Relaxed structures: P-62m Pd2Si(10-10) on F-43m ZnSe(110)

4 cells of Pd2Si(10-10) on 4 of ZnSe(110), with [0001] along [1-1-2]; the film is strained by +4.5% and −4.5% in the plane and +0.5% along its normal. The learned potential PET-MAD placed the film on the substrate, for up to three pairs of terminations. DFT then relaxed up to 6 Å on each side of the interface, with the rest of the substrate held and the rest of the film rigid, and the same atoms of each slab alone.

The interface (72 Pd, 40 Se, 36 Si and 40 Zn atoms), relaxed in r2SCAN+rVV10:
188
Lattice="3.9914 5.6447 0 -11.9743 5.6447 0 0 0 50.4" pbc="T T F"
Se -7.986 4.356 7.536
Se -3.995 4.356 7.536
Se -0.003 4.356 7.536
Se -7.986 10.001 7.536
Zn -5.992 3.236 8.168
Zn -2 3.236 8.168
Zn 1.991 3.236 8.168
Zn -5.992 8.88 8.168
Zn -7.982 5.633 9.604
Zn -3.991 5.633 9.604
Zn 0.001 5.633 9.604
Zn -7.982 11.277 9.604
Se -1.996 1.408 9.706
Se -9.979 7.052 9.706
Se -5.988 7.052 9.706
Se -1.996 7.052 9.706
Zn -5.986 2.833 11.704
Zn -1.994 2.833 11.704
Zn 1.997 2.833 11.704
Se -7.982 4.252 11.66
Se -3.991 4.252 11.66
Se 0.001 4.252 11.66
Zn -5.986 8.478 11.704
Se -7.982 9.897 11.66
Zn 0 0 13.674
Se -1.996 1.411 13.674
Zn -7.983 5.645 13.674
Zn -3.991 5.645 13.674
Zn 0 5.645 13.674
Se -9.979 7.056 13.674
Se -5.987 7.056 13.674
Se -1.996 7.056 13.674
Zn -5.987 2.822 15.67
Zn -1.996 2.822 15.67
Zn 1.996 2.822 15.67
Se -7.983 4.234 15.67
Se -3.991 4.234 15.67
Se 0 4.233 15.67
Zn -5.987 8.467 15.67
Se -7.983 9.878 15.67
Zn 0 0 17.665
Se -1.996 1.411 17.665
Zn -7.983 5.645 17.665
Zn -3.991 5.645 17.665
Zn 0 5.645 17.665
Se -9.979 7.056 17.665
Se -5.987 7.056 17.665
Se -1.996 7.056 17.665
Zn -5.987 2.822 19.661
Zn -1.996 2.822 19.661
Zn 1.996 2.822 19.661
Se -7.983 4.234 19.661
Se -3.991 4.234 19.661
Se 0 4.233 19.661
Zn -5.987 8.467 19.661
Se -7.983 9.878 19.661
Se -1.988 1.384 21.608
Zn -0.016 5.671 21.625
Zn -7.959 5.627 21.659
Zn -4.011 5.627 21.682
Zn -11.944 5.659 21.653
Se -2.021 7.039 21.658
Se -9.936 7.052 21.656
Se -5.992 7.059 21.655
Zn -1.981 2.895 23.493
Se 0.055 4.179 23.544
Se -7.961 4.194 23.635
Se -4.038 4.161 23.649
Zn -9.897 8.482 23.62
Zn -6.007 8.55 23.589
Zn -2.007 8.352 23.734
Se -7.952 9.982 23.71
Se -2.088 1.419 25.465
Se -6.019 6.952 25.465
Se -2.026 6.799 25.602
Zn -0.018 5.327 25.674
Zn -8.124 5.437 25.721
Zn -11.849 5.755 25.716
Se -9.828 7.286 25.754
Zn -4.02 5.225 25.853
Pd 0.465 3.384 27.41
Pd -4.39 7.316 27.501
Si -1.81 2.737 27.571
Pd -6.396 4.625 27.602
Pd 2.473 5.746 27.673
Si -8.714 4.149 27.809
Si -6.736 7.094 27.878
Pd -10.602 5.715 28.017
Pd -8.652 8.565 27.96
Pd -1.593 7.236 28.104
Pd -3.482 4.391 28.164
Si 0.092 5.529 28.186
Pd -3.186 1.857 29.513
Si -5.228 3.561 29.524
Pd -6.299 8.907 29.453
Si -8.237 10.529 29.527
Pd -0.457 1.853 29.6
Pd -8.244 6.033 29.567
Si -10.118 7.63 29.615
Pd -5.478 6.072 29.745
Si -3.149 6.289 29.68
Pd -3.57 8.752 29.717
Pd 1.44 4.425 29.859
Pd -1.263 4.725 30.014
Pd -10.509 5.646 31.086
Pd -1.48 7.322 31.085
Pd -8.457 8.565 31.103
Pd -3.612 4.221 31.151
Si -1.698 2.719 31.506
Si -8.727 4.139 31.523
Si 0.32 5.735 31.579
Si -6.672 7.046 31.559
Pd -6.264 4.395 31.819
Pd 2.815 5.797 31.816
Pd -4.061 7.001 31.948
Pd 0.926 2.671 31.968
Pd -3.689 2.185 33.066
Pd -1.694 5.007 33.066
Pd -8.678 6.418 33.066
Pd -6.683 9.241 33.066
Si -4.197 4.857 33.402
Si -11.182 6.269 33.402
Si -2.201 7.68 33.402
Si -9.186 9.091 33.402
Pd -1.026 2.183 33.765
Pd 0.97 5.006 33.765
Pd -6.015 6.417 33.765
Pd -4.019 9.239 33.765
Si -2.67 1.307 35.266
Pd 1.269 2.461 35.263
Pd -3.006 3.826 35.267
Pd -5.715 3.872 35.263
Si -0.674 4.129 35.266
Pd -9.991 5.237 35.267
Pd 3.265 5.283 35.263
Si -7.659 5.541 35.266
Pd -1.01 6.648 35.267
Pd -3.72 6.695 35.263
Pd -7.995 8.059 35.267
Si -5.663 8.363 35.266
Pd -1.024 2.179 36.765
Pd 0.972 5.002 36.765
Pd -6.013 6.413 36.765
Pd -4.017 9.235 36.765
Si -4.197 4.857 37.131
Si -11.182 6.268 37.131
Si -2.201 7.679 37.131
Si -9.187 9.091 37.131
Pd -3.686 2.183 37.467
Pd -1.691 5.006 37.467
Pd -8.676 6.417 37.467
Pd -6.68 9.239 37.467
Pd 0.854 2.836 38.615
Pd -6.131 4.247 38.615
Pd 2.849 5.658 38.615
Pd -4.136 7.069 38.615
Si -1.685 2.802 38.989
Si -8.669 4.213 38.989
Si 0.311 5.625 38.989
Si -6.674 7.036 38.989
Pd -3.515 4.296 39.395
Pd -10.5 5.708 39.395
Pd -1.519 7.119 39.395
Pd -8.504 8.53 39.395
Pd -0.49 1.712 40.759
Pd 1.506 4.534 40.759
Pd -5.479 5.946 40.759
Pd -3.483 8.768 40.759
Pd -3.247 1.824 40.902
Pd -1.251 4.646 40.902
Pd -8.236 6.058 40.902
Pd -6.24 8.88 40.902
Si -5.156 3.449 40.951
Si -3.161 6.271 40.951
Si -10.146 7.682 40.951
Si -8.15 10.505 40.951
Pd -3.561 4.355 42.439
Pd -10.546 5.766 42.439
Pd -1.565 7.177 42.439
Pd -8.55 8.588 42.439
Si -1.762 2.748 42.629
Si -8.747 4.159 42.629
Si 0.234 5.57 42.629
Si -6.751 6.981 42.629
Pd 0.525 3.175 42.901
Pd -6.46 4.586 42.901
Pd 2.521 5.997 42.901
Pd -4.464 7.408 42.901

The strained slab of P-62m Pd2Si(10-10) alone (72 Pd and 36 Si atoms), relaxed in r2SCAN+rVV10:
108
Lattice="3.9914 5.6447 0 -11.9743 5.6447 0 0 0 28.8" pbc="T T F"
Pd 0.581 3.087 6.781
Pd -6.426 4.527 6.761
Pd 2.476 5.996 6.799
Pd -4.493 7.403 6.794
Si -8.713 4.183 7.045
Si -1.7 2.807 7.066
Si 0.182 5.455 7.067
Si -6.773 6.91 7.058
Pd -10.506 5.782 7.236
Pd -1.623 7.042 7.223
Pd -8.572 8.477 7.244
Pd -3.484 4.394 7.257
Pd -3.253 1.782 8.611
Si -5.162 3.408 8.616
Si -8.169 10.483 8.632
Pd -6.228 8.854 8.665
Si -3.173 6.254 8.787
Si -10.15 7.639 8.778
Pd -0.512 1.71 8.941
Pd 1.499 4.497 8.933
Pd -1.227 4.634 8.942
Pd -5.486 5.919 8.919
Pd -8.22 6.021 8.86
Pd -3.493 8.758 8.928
Pd -8.445 8.531 10.25
Pd -3.542 4.192 10.263
Pd -10.514 5.614 10.257
Pd -1.464 7.155 10.251
Si -1.689 2.742 10.711
Si -8.679 4.144 10.701
Si 0.347 5.635 10.703
Si -6.655 6.991 10.701
Pd 0.94 2.696 11.098
Pd -6.126 4.21 11.067
Pd 2.866 5.599 11.064
Pd -4.071 6.961 11.073
Pd -3.674 2.134 12.215
Pd -1.678 4.957 12.215
Pd -8.663 6.368 12.215
Pd -6.668 9.19 12.215
Si -4.182 4.807 12.552
Si -11.167 6.218 12.552
Si -2.186 7.629 12.552
Si -9.171 9.04 12.552
Pd -1.011 2.133 12.915
Pd 0.985 4.955 12.915
Pd -6 6.366 12.915
Pd -4.004 9.189 12.915
Si -2.655 1.256 14.416
Pd 1.285 2.41 14.413
Pd -5.7 3.822 14.413
Pd -2.991 3.775 14.417
Si -0.659 4.079 14.416
Pd -9.976 5.186 14.417
Pd 3.28 5.233 14.413
Si -7.644 5.49 14.416
Pd -3.705 6.644 14.413
Pd -0.995 6.597 14.417
Pd -7.98 8.009 14.417
Si -5.648 8.312 14.416
Pd -1.009 2.129 15.915
Pd 0.987 4.951 15.915
Pd -5.998 6.362 15.915
Pd -4.002 9.185 15.915
Si -4.182 4.807 16.281
Si -11.167 6.218 16.281
Si -2.186 7.629 16.281
Si -9.171 9.04 16.281
Pd -3.671 2.133 16.617
Pd -1.676 4.955 16.617
Pd -8.661 6.366 16.617
Pd -6.665 9.188 16.617
Pd 0.869 2.785 17.765
Pd -6.116 4.196 17.765
Pd 2.864 5.607 17.765
Pd -4.12 7.019 17.765
Si -1.669 2.752 18.139
Si -8.654 4.163 18.139
Si 0.326 5.574 18.139
Si -6.659 6.985 18.139
Pd -3.5 4.246 18.545
Pd -10.485 5.657 18.545
Pd -1.504 7.068 18.545
Pd -8.489 8.479 18.545
Pd -0.475 1.661 19.909
Pd 1.521 4.484 19.909
Pd -5.464 5.895 19.909
Pd -3.468 8.717 19.909
Pd -3.232 1.774 20.052
Si -5.141 3.398 20.101
Pd -1.236 4.596 20.052
Pd -8.221 6.007 20.052
Si -3.146 6.22 20.101
Si -10.13 7.632 20.101
Pd -6.225 8.829 20.052
Si -8.135 10.454 20.101
Pd -3.546 4.304 21.589
Pd -10.531 5.715 21.589
Pd -1.55 7.127 21.589
Pd -8.535 8.538 21.589
Si -1.746 2.697 21.779
Si 0.249 5.519 21.779
Si -6.736 6.931 21.779
Si -4.74 9.753 21.779
Pd 0.54 3.124 22.051
Pd -6.445 4.535 22.051
Pd 2.536 5.946 22.051
Pd -4.449 7.358 22.051

The interface (72 Pd, 40 Se, 36 Si and 40 Zn atoms), relaxed in r2SCAN+rVV10:
188
Lattice="3.9914 5.6447 0 -11.9743 5.6447 0 0 0 50.4" pbc="T T F"
Se -7.986 4.356 7.591
Se -3.995 4.356 7.591
Se -0.003 4.356 7.591
Se -7.986 10.001 7.591
Zn -5.992 3.236 8.223
Zn -2 3.236 8.223
Zn 1.991 3.236 8.223
Zn -5.992 8.88 8.223
Zn -7.982 5.633 9.66
Zn -3.991 5.633 9.66
Zn 0.001 5.633 9.66
Zn -7.982 11.277 9.66
Se -1.996 1.408 9.761
Se -9.979 7.052 9.761
Se -5.988 7.052 9.761
Se -1.996 7.052 9.761
Se -7.982 4.252 11.716
Se -3.991 4.252 11.716
Se 0.001 4.252 11.716
Se -7.982 9.897 11.716
Zn -5.986 2.833 11.759
Zn -1.994 2.833 11.759
Zn 1.997 2.833 11.759
Zn -5.986 8.478 11.759
Zn 0 0 13.729
Se -1.996 1.411 13.729
Zn -7.983 5.645 13.729
Zn -3.991 5.645 13.729
Zn 0 5.645 13.729
Se -9.979 7.056 13.729
Se -5.987 7.056 13.729
Se -1.996 7.056 13.729
Zn -5.987 2.822 15.725
Zn -1.996 2.822 15.725
Zn 1.996 2.822 15.725
Se -7.983 4.234 15.725
Se -3.991 4.234 15.725
Se 0 4.233 15.725
Zn -5.987 8.467 15.725
Se -7.983 9.878 15.725
Zn 0 0 17.72
Se -1.996 1.411 17.72
Zn -7.983 5.645 17.72
Zn -3.991 5.645 17.72
Zn 0 5.645 17.72
Se -9.979 7.056 17.72
Se -5.987 7.056 17.72
Se -1.996 7.056 17.72
Zn -5.987 2.822 19.716
Zn -1.996 2.822 19.716
Zn 1.996 2.822 19.716
Se -7.983 4.234 19.716
Se -3.991 4.234 19.716
Se 0 4.233 19.716
Zn -5.987 8.467 19.716
Se -7.983 9.878 19.716
Zn 0.031 0.044 21.678
Se -2.037 1.339 21.663
Zn -4.012 5.625 21.737
Zn -0.059 5.602 21.73
Zn -7.969 5.654 21.701
Se -2.023 7.026 21.7
Se -9.948 7.082 21.699
Se -5.983 7.06 21.715
Zn 2.039 2.916 23.64
Zn -2.087 2.708 23.656
Se -0.095 4.082 23.657
Se -7.955 4.224 23.675
Se -4.026 4.162 23.719
Zn -2.003 8.397 23.718
Zn -5.979 8.52 23.674
Se -7.933 9.969 23.69
Se -2.269 1.087 25.528
Se -2.208 6.922 25.645
Se -6.006 7.056 25.632
Se -9.724 7.262 25.647
Zn -7.992 5.506 25.723
Zn -11.542 5.573 25.744
Zn -0.277 5.229 25.767
Zn -4.366 4.844 26.037
Pd 0.677 2.258 27.479
Pd -6.072 3.376 27.486
Pd -4.067 6.89 27.545
Pd 2.789 5.6 27.616
Si -2.88 1.764 27.778
Pd -1.067 6.332 27.926
Si -6.189 8.066 27.854
Si -0.982 3.903 27.954
Si -7.917 4.808 27.994
Pd -6.412 10.463 27.96
Pd -3.482 4.044 28.24
Pd -8.627 8.469 28.191
Pd -6.007 5.956 29.282
Pd 1.021 4.434 29.44
Pd -1.058 1.894 29.522
Pd -3.974 8.719 29.598
Si -3.513 6.199 29.745
Si -10.517 7.6 29.712
Si -8.485 10.446 29.693
Si -5.532 3.381 29.769
Pd -8.701 6.012 29.949
Pd 0.216 7.404 30.097
Pd -6.715 8.78 30.147
Pd -1.675 4.71 30.181
Pd -10.986 5.73 31.472
Si -2.111 2.679 31.625
Pd -4.048 4.274 31.566
Pd -6.747 4.46 31.625
Pd 2.266 5.778 31.61
Si -7.133 6.889 31.594
Pd -4.806 7.102 31.64
Pd -2.082 7.198 31.624
Pd -9.047 8.506 31.604
Si -5.086 9.718 31.632
Pd 0.235 2.976 31.669
Si -0.052 5.494 31.655
Pd -3.766 1.815 33.116
Pd -1.771 4.637 33.116
Pd -8.755 6.048 33.116
Pd -6.76 8.871 33.116
Si -5.582 3.37 33.482
Si -3.586 6.193 33.482
Si -10.571 7.604 33.482
Si -8.575 10.426 33.482
Pd -1.104 1.811 33.819
Pd 0.892 4.633 33.819
Pd -6.093 6.044 33.819
Pd -4.097 8.867 33.819
Pd -3.595 3.926 35.044
Pd -10.58 5.337 35.044
Pd -1.6 6.748 35.044
Pd -8.585 8.16 35.044
Si -1.092 4.076 35.381
Si -8.077 5.487 35.381
Si 0.904 6.898 35.381
Si -6.081 8.309 35.381
Pd 0.726 2.516 35.744
Pd -6.259 3.928 35.744
Pd 2.722 5.339 35.744
Pd -4.263 6.75 35.744
Si 0.375 0.57 37.245
Pd -1.569 2.239 37.242
Pd -4.279 2.285 37.246
Si 2.37 3.393 37.245
Si -4.615 4.804 37.245
Pd -2.283 5.108 37.246
Pd 0.427 5.061 37.242
Pd -9.268 6.519 37.246
Pd -6.558 6.472 37.242
Si -2.619 7.626 37.245
Pd -7.272 9.341 37.246
Pd -4.563 9.295 37.242
Pd 0.727 2.524 38.747
Pd -6.258 3.935 38.747
Pd 2.723 5.346 38.747
Pd -4.262 6.757 38.747
Si -1.106 4.077 39.088
Si -8.091 5.488 39.088
Si 0.889 6.899 39.088
Si -6.096 8.311 39.088
Pd -3.59 3.921 39.408
Pd -10.575 5.332 39.408
Pd -1.594 6.743 39.408
Pd -8.579 8.154 39.408
Pd -1.146 1.878 40.623
Pd 0.849 4.701 40.623
Pd -6.136 6.112 40.623
Pd -4.14 8.934 40.623
Si 1.318 2.003 41.028
Si -5.667 3.414 41.028
Si 3.313 4.826 41.028
Si -3.671 6.237 41.028
Pd -3.799 1.866 41.337
Pd -1.803 4.689 41.337
Pd -8.788 6.1 41.337
Pd -6.792 8.922 41.337
Pd -4.164 4.413 42.572
Pd -11.149 5.824 42.572
Pd -2.168 7.236 42.572
Pd -9.153 8.647 42.572
Si -2.217 2.773 42.804
Si -0.221 5.596 42.804
Si -7.206 7.007 42.804
Si -5.21 9.829 42.804
Pd 0.076 3.164 42.861
Pd -6.909 4.575 42.861
Pd 2.072 5.986 42.861
Pd -4.913 7.397 42.861

The strained slab of P-62m Pd2Si(10-10) alone (72 Pd and 36 Si atoms), relaxed in r2SCAN+rVV10:
108
Lattice="3.9914 5.6447 0 -11.9743 5.6447 0 0 0 28.8" pbc="T T F"
Pd 2.814 5.647 6.7
Pd 0.652 2.242 6.761
Pd -6.21 3.438 6.793
Pd -4.066 6.885 6.783
Si 0.976 7.046 7.126
Si -1.079 3.788 7.207
Si -8.039 4.882 7.22
Si -6.014 8.191 7.197
Pd -6.47 10.56 7.243
Pd -1.326 6.23 7.255
Pd -3.517 3.889 7.374
Pd -8.65 8.504 7.533
Pd -6.136 5.985 8.446
Pd 0.886 4.65 8.486
Pd -1.072 1.76 8.811
Si -8.508 10.518 8.834
Si -3.563 6.114 8.896
Si -10.503 7.718 8.938
Pd -3.99 8.715 8.867
Si -5.488 3.479 8.988
Pd -8.794 6.006 9.232
Pd 0.181 7.435 9.344
Pd -1.787 4.552 9.424
Pd -6.727 8.802 9.423
Pd 0.252 3.006 10.848
Pd -6.746 4.434 10.847
Si -0.131 5.484 10.827
Pd 2.208 5.631 10.818
Pd -11.05 5.719 10.789
Si -7.15 6.854 10.795
Pd -4.815 7.002 10.827
Pd -2.106 7.13 10.839
Si -2.085 2.567 10.887
Pd -4.067 4.208 10.918
Pd -9.058 8.439 10.902
Si -5.086 9.679 10.881
Pd -1.777 4.576 12.342
Pd -8.762 5.987 12.342
Pd 0.219 7.399 12.342
Pd -6.766 8.81 12.342
Si -5.588 3.31 12.708
Si -3.593 6.132 12.708
Si -10.578 7.543 12.708
Si -8.582 10.366 12.708
Pd -1.11 1.75 13.044
Pd 0.886 4.572 13.044
Pd -6.099 5.984 13.044
Pd -4.104 8.806 13.044
Pd -3.602 3.865 14.27
Pd -10.587 5.276 14.27
Pd -1.606 6.688 14.27
Pd -8.591 8.099 14.27
Si -1.099 4.015 14.606
Si -8.084 5.426 14.606
Si 0.897 6.837 14.606
Si -6.088 8.249 14.606
Pd 0.72 2.455 14.97
Pd -6.265 3.867 14.97
Pd 2.716 5.278 14.97
Pd -4.269 6.689 14.97
Pd -4.285 2.224 16.471
Pd -1.576 2.178 16.467
Si -4.621 4.743 16.47
Pd -2.29 5.047 16.471
Pd 0.42 5 16.467
Si -11.606 6.154 16.47
Pd -6.565 6.411 16.467
Pd -9.274 6.458 16.471
Si -2.626 7.565 16.47
Si -9.611 8.976 16.47
Pd -4.569 9.234 16.467
Pd -7.279 9.28 16.471
Pd 0.721 2.463 17.972
Pd -6.264 3.874 17.972
Pd 2.716 5.285 17.972
Pd -4.269 6.696 17.972
Si -1.113 4.016 18.314
Si -8.098 5.427 18.314
Si 0.883 6.839 18.314
Si -6.102 8.25 18.314
Pd -3.596 3.86 18.634
Pd -10.581 5.271 18.634
Pd -1.601 6.682 18.634
Pd -8.586 8.093 18.634
Pd -1.153 1.818 19.848
Pd 0.843 4.64 19.848
Pd -6.142 6.051 19.848
Pd -4.146 8.873 19.848
Si 1.311 1.942 20.253
Si -5.674 3.353 20.253
Si 3.307 4.765 20.253
Si -3.678 6.176 20.253
Pd -3.805 1.806 20.563
Pd -1.81 4.628 20.563
Pd -8.795 6.039 20.563
Pd -6.799 8.861 20.563
Pd -4.17 4.352 21.797
Pd -11.155 5.763 21.797
Pd -2.174 7.175 21.797
Pd -9.159 8.586 21.797
Si -2.223 2.713 22.03
Si -0.228 5.535 22.03
Si -7.213 6.946 22.03
Si -5.217 9.768 22.03
Pd 0.069 3.103 22.087
Pd -6.915 4.514 22.087
Pd 2.065 5.925 22.087
Pd -4.92 7.337 22.087

The interface (72 Pd, 40 Se, 36 Si and 40 Zn atoms), relaxed in r2SCAN+rVV10:
188
Lattice="3.9914 5.6447 0 -11.9743 5.6447 0 0 0 50.4" pbc="T T F"
Se -7.986 4.356 7.457
Se -3.995 4.356 7.457
Se -0.003 4.356 7.457
Se -7.986 10.001 7.457
Zn -5.992 3.236 8.09
Zn -2 3.236 8.09
Zn 1.991 3.236 8.09
Zn -5.992 8.88 8.09
Zn -7.982 5.633 9.526
Zn -3.991 5.633 9.526
Zn 0.001 5.633 9.526
Zn -7.982 11.277 9.526
Se -1.996 1.408 9.627
Se -9.979 7.052 9.627
Se -5.988 7.052 9.627
Se -1.996 7.052 9.627
Zn -5.986 2.833 11.626
Zn -1.994 2.833 11.626
Zn 1.997 2.833 11.626
Se -7.982 4.252 11.582
Se -3.991 4.252 11.582
Se 0.001 4.252 11.582
Zn -5.986 8.478 11.626
Se -7.982 9.897 11.582
Zn 0 0 13.595
Se -1.996 1.411 13.595
Zn -7.983 5.645 13.595
Zn -3.991 5.645 13.595
Zn 0 5.645 13.595
Se -9.979 7.056 13.595
Se -5.987 7.056 13.595
Se -1.996 7.056 13.595
Zn -5.987 2.822 15.591
Zn -1.996 2.822 15.591
Zn 1.996 2.822 15.591
Se -7.983 4.234 15.591
Se -3.991 4.234 15.591
Se 0 4.233 15.591
Zn -5.987 8.467 15.591
Se -7.983 9.878 15.591
Zn 0 0 17.587
Se -1.996 1.411 17.587
Zn -7.983 5.645 17.587
Zn -3.991 5.645 17.587
Zn 0 5.645 17.587
Se -9.979 7.056 17.587
Se -5.987 7.056 17.587
Se -1.996 7.056 17.587
Zn -5.987 2.822 19.583
Zn -1.996 2.822 19.583
Zn 1.996 2.822 19.583
Se -7.983 4.234 19.583
Se -3.991 4.234 19.583
Se 0 4.233 19.583
Zn -5.987 8.467 19.583
Se -7.983 9.878 19.583
Zn -4.014 5.702 21.539
Se -1.989 7.066 21.549
Se -1.961 1.414 21.572
Zn -7.995 5.613 21.613
Zn 0.016 5.682 21.552
Se -9.984 7.038 21.559
Se -6.026 7.06 21.59
Zn -7.969 11.258 21.598
Zn -5.941 2.932 23.451
Zn -1.964 2.875 23.501
Zn 1.959 2.893 23.469
Se -3.94 4.279 23.516
Se -8.026 4.167 23.596
Se 0.019 4.322 23.576
Se -8 9.85 23.594
Zn -6.011 8.373 23.675
Se -10.098 6.941 25.339
Se -1.939 7.111 25.423
Zn -3.987 5.468 25.639
Zn 0.23 5.715 25.554
Se -6.07 6.858 25.576
Se -1.909 1.752 25.666
Zn 3.828 5.49 25.685
Zn -8.123 5.338 25.757
Pd -3.142 3.405 27.432
Si -5.423 2.761 27.509
Pd -9.965 4.704 27.663
Pd -1.116 5.832 27.689
Si -10.37 7.174 27.728
Pd -8.003 7.264 27.7
Si -8.269 9.8 27.741
Pd 1.678 5.713 27.787
Pd -0.326 3.131 27.885
Pd -7.274 4.4 27.972
Si -3.435 5.713 28.038
Pd -5.239 7.363 28.044
Pd 0.01 0.539 29.166
Pd 2.058 3.329 29.193
Pd -4.958 4.528 29.283
Pd -2.823 7.628 29.291
Si -1.779 2.125 29.484
Si 0.203 4.904 29.512
Si -6.774 6.23 29.582
Si -4.793 9.161 29.582
Pd -0.118 7.473 29.741
Pd -2.274 4.628 29.936
Pd -7.257 9.014 29.88
Pd -9.306 6.184 29.964
Pd 0.244 2.615 31.137
Pd 2.28 5.354 31.137
Pd -4.724 6.795 31.115
Pd -6.819 4.083 31.163
Si -4.247 4.093 31.52
Si -11.231 5.586 31.453
Si -2.195 7.011 31.502
Si -9.224 8.409 31.469
Pd -2.422 2.54 31.832
Pd -0.41 5.434 31.803
Pd -7.401 6.864 31.825
Pd -5.448 9.637 31.847
Pd -0.431 0.929 33.333
Pd -4.706 2.293 33.329
Si -0.767 3.447 33.332
Pd 1.565 3.751 33.333
Si -7.752 4.858 33.332
Pd -2.71 5.116 33.329
Pd -5.42 5.162 33.333
Si 1.229 6.27 33.332
Pd -9.695 6.527 33.329
Si -5.756 7.681 33.332
Pd -3.424 7.985 33.333
Pd -7.7 9.349 33.329
Pd -2.413 2.575 34.831
Pd -0.417 5.397 34.831
Pd -7.402 6.808 34.831
Pd -5.406 9.631 34.831
Si -4.229 4.131 35.196
Si -11.214 5.542 35.196
Si -2.233 6.953 35.196
Si -9.218 8.364 35.196
Pd 0.25 2.571 35.533
Pd -6.735 3.982 35.533
Pd 2.245 5.393 35.533
Pd -4.74 6.805 35.533
Pd -2.242 4.686 36.758
Pd -9.227 6.097 36.758
Pd -0.246 7.509 36.758
Pd -7.231 8.92 36.758
Si -1.734 2.014 37.095
Si 0.261 4.836 37.095
Si -6.724 6.247 37.095
Si -4.728 9.07 37.095
Pd 0.084 0.454 37.458
Pd 2.08 3.277 37.458
Pd -4.905 4.688 37.458
Pd -2.91 7.51 37.458
Si -5.255 2.731 38.94
Pd -0.218 2.984 38.937
Pd -7.203 4.395 38.937
Si -3.259 5.554 38.94
Pd 1.778 5.806 38.937
Si -10.244 6.965 38.94
Pd -5.207 7.217 38.937
Si -8.248 9.787 38.94
Pd -2.919 3.051 38.952
Pd -0.923 5.874 38.952
Pd -7.908 7.285 38.952
Pd -5.912 10.107 38.952
Pd 0.064 0.439 40.425
Pd 2.06 3.261 40.425
Pd -4.925 4.673 40.425
Pd -2.929 7.495 40.425
Si -1.655 2.079 40.801
Si 0.34 4.901 40.801
Si -6.645 6.312 40.801
Si -4.649 9.134 40.801
Pd -2.208 4.721 41.148
Pd -9.193 6.132 41.148
Pd -0.213 7.543 41.148
Pd -7.197 8.954 41.148
Pd 0.551 2.168 42.512
Pd -6.434 3.579 42.512
Pd 2.546 4.99 42.512
Pd -4.439 6.401 42.512
Si -4.073 4.001 42.63
Si -11.058 5.412 42.63
Si -2.078 6.824 42.63
Si -9.063 8.235 42.63
Pd -2.206 2.528 42.979
Pd -0.211 5.351 42.979
Pd -7.196 6.762 42.979
Pd -5.2 9.584 42.979

The strained slab of P-62m Pd2Si(10-10) alone (72 Pd and 36 Si atoms), relaxed in r2SCAN+rVV10:
108
Lattice="3.9914 5.6447 0 -11.9743 5.6447 0 0 0 28.8" pbc="T T F"
Pd -3.112 3.246 6.736
Si -3.386 5.676 6.819
Pd -1.089 6.068 6.767
Si -10.337 7.05 6.826
Pd -8.045 7.551 6.779
Pd -6.12 10.229 6.768
Si -5.418 2.89 6.856
Si -8.43 9.99 6.873
Pd -0.349 3.055 7.032
Pd -5.314 7.279 7.036
Pd -7.355 4.452 7.162
Pd 1.639 5.904 7.155
Pd 0.036 0.594 8.319
Pd 1.993 3.31 8.278
Pd -4.96 4.791 8.311
Pd -2.976 7.55 8.301
Si -1.87 2.144 8.6
Si 0.105 4.864 8.609
Si -6.839 6.35 8.599
Si -4.917 9.072 8.623
Pd -2.323 4.777 8.997
Pd -9.275 6.176 8.959
Pd -0.35 7.678 9.013
Pd -7.394 9.141 9.083
Pd 0.188 2.686 10.221
Pd -6.752 4.003 10.226
Pd 2.234 5.396 10.222
Pd -4.806 6.907 10.213
Si -2.283 7.004 10.55
Si -9.298 8.38 10.547
Si -4.276 4.167 10.554
Si -11.237 5.629 10.551
Pd -2.448 2.601 10.904
Pd -0.445 5.473 10.889
Pd -7.445 6.856 10.89
Pd -5.429 9.69 10.903
Pd -0.459 0.97 12.405
Pd -4.735 2.334 12.401
Si -0.795 3.488 12.404
Pd 1.536 3.792 12.405
Si -7.78 4.899 12.404
Pd -5.449 5.203 12.405
Pd -2.739 5.156 12.401
Si 1.2 6.31 12.404
Pd -9.724 6.568 12.401
Si -5.785 7.722 12.404
Pd -3.453 8.025 12.405
Pd -7.728 9.39 12.401
Pd -2.441 2.616 13.903
Pd -0.446 5.438 13.903
Pd -7.431 6.849 13.903
Pd -5.435 9.672 13.903
Si -4.257 4.171 14.269
Si -11.242 5.583 14.269
Si -2.261 6.994 14.269
Si -9.246 8.405 14.269
Pd 0.221 2.612 14.605
Pd -6.764 4.023 14.605
Pd 2.217 5.434 14.605
Pd -4.768 6.845 14.605
Pd -2.271 4.727 15.831
Pd -9.256 6.138 15.831
Pd -0.275 7.549 15.831
Pd -7.26 8.961 15.831
Si -1.763 2.054 16.167
Si 0.233 4.877 16.167
Si -6.752 6.288 16.167
Si -4.756 9.11 16.167
Pd 0.055 0.495 16.531
Pd 2.051 3.317 16.531
Pd -4.934 4.729 16.531
Pd -2.938 7.551 16.531
Si -5.283 2.772 18.012
Pd -0.247 3.024 18.01
Pd -2.947 3.092 18.024
Pd -7.231 4.436 18.01
Si -3.288 5.594 18.012
Pd 1.749 5.847 18.01
Pd -0.952 5.915 18.024
Si -10.273 7.006 18.012
Pd -7.936 7.326 18.024
Pd -5.236 7.258 18.01
Si -8.277 9.828 18.012
Pd -5.941 10.148 18.024
Pd 0.036 0.48 19.497
Pd 2.031 3.302 19.497
Pd -4.954 4.713 19.497
Pd -2.958 7.536 19.497
Si -1.684 2.119 19.873
Si 0.312 4.942 19.873
Si -6.673 6.353 19.873
Si -4.678 9.175 19.873
Pd -2.237 4.762 20.221
Pd -9.222 6.173 20.221
Pd -0.241 7.584 20.221
Pd -7.226 8.995 20.221
Pd 0.522 2.208 21.585
Pd -6.463 3.62 21.585
Pd 2.518 5.031 21.585
Pd -4.467 6.442 21.585
Si -4.102 4.042 21.702
Si -11.087 5.453 21.702
Si -2.106 6.864 21.702
Si -9.091 8.276 21.702
Pd -2.235 2.569 22.051
Pd -0.239 5.391 22.051
Pd -7.224 6.803 22.051
Pd -5.229 9.625 22.051
